Relaxed structures from a DFT study of the reaction Zn(C2H5)2* → Zn(C2H5)* + C2H5* on Mo(110) precovered with 14.3 Zn per nm²

They can include metastable forms and reference structures, such as a clean host or a free molecule. Learned potentials proposed many of the starting structures, and made any amorphous part.

A slab (Mo64Zn16), relaxed in rev-vdW-DF2 with the first 32 atoms held:
80
Lattice="10.9074 0 0 -3.6358 10.2836 0 0 0 27.5" pbc="T T F"
Mo 0 0 6
Mo 2.727 0 6
Mo 5.454 0 6
Mo 8.181 0 6
Mo -0.909 2.571 6
Mo 1.818 2.571 6
Mo 4.545 2.571 6
Mo 7.272 2.571 6
Mo -1.818 5.142 6
Mo 0.909 5.142 6
Mo 3.636 5.142 6
Mo 6.363 5.142 6
Mo -2.727 7.713 6
Mo 0 7.713 6
Mo 2.727 7.713 6
Mo 5.454 7.713 6
Mo 0.909 1.285 8.226
Mo 3.636 1.285 8.226
Mo 6.363 1.285 8.226
Mo 9.089 1.285 8.226
Mo 0 3.856 8.226
Mo 2.727 3.856 8.226
Mo 5.454 3.856 8.226
Mo 8.181 3.856 8.226
Mo -0.909 6.427 8.226
Mo 1.818 6.427 8.226
Mo 4.545 6.427 8.226
Mo 7.272 6.427 8.226
Mo -1.818 8.998 8.226
Mo 0.909 8.998 8.226
Mo 3.636 8.998 8.226
Mo 6.363 8.998 8.226
Mo 0 0 10.457
Mo 2.727 0 10.456
Mo 5.454 0 10.457
Mo 8.181 0 10.457
Mo -0.909 2.571 10.456
Mo 1.818 2.571 10.457
Mo 4.545 2.571 10.456
Mo 7.272 2.571 10.456
Mo -1.818 5.142 10.457
Mo 0.909 5.142 10.456
Mo 3.636 5.142 10.456
Mo 6.363 5.142 10.456
Mo -2.727 7.713 10.457
Mo 0 7.713 10.456
Mo 2.727 7.713 10.456
Mo 5.454 7.713 10.457
Mo 0.909 1.286 12.649
Mo 3.635 1.286 12.65
Mo 6.362 1.286 12.65
Mo 9.089 1.286 12.649
Mo 0 3.857 12.65
Mo 2.727 3.857 12.649
Mo 5.453 3.857 12.649
Mo 8.18 3.857 12.649
Mo -0.91 6.428 12.65
Mo 1.817 6.428 12.649
Mo 4.544 6.428 12.649
Mo 7.271 6.428 12.65
Mo -1.818 8.998 12.649
Mo 0.908 8.999 12.649
Mo 3.635 8.999 12.65
Mo 6.362 8.999 12.65
Zn 2.723 0.003 14.838
Zn 5.45 0.002 14.838
Zn 8.178 0.003 14.838
Zn 10.904 0.003 14.838
Zn 1.815 2.574 14.838
Zn 4.541 2.574 14.838
Zn 7.268 2.574 14.838
Zn 9.995 2.574 14.838
Zn 0.906 5.145 14.838
Zn 3.633 5.144 14.838
Zn 6.359 5.144 14.838
Zn 9.086 5.144 14.838
Zn -0.003 7.716 14.838
Zn 2.723 7.715 14.838
Zn 5.45 7.715 14.838
Zn 8.177 7.716 14.838
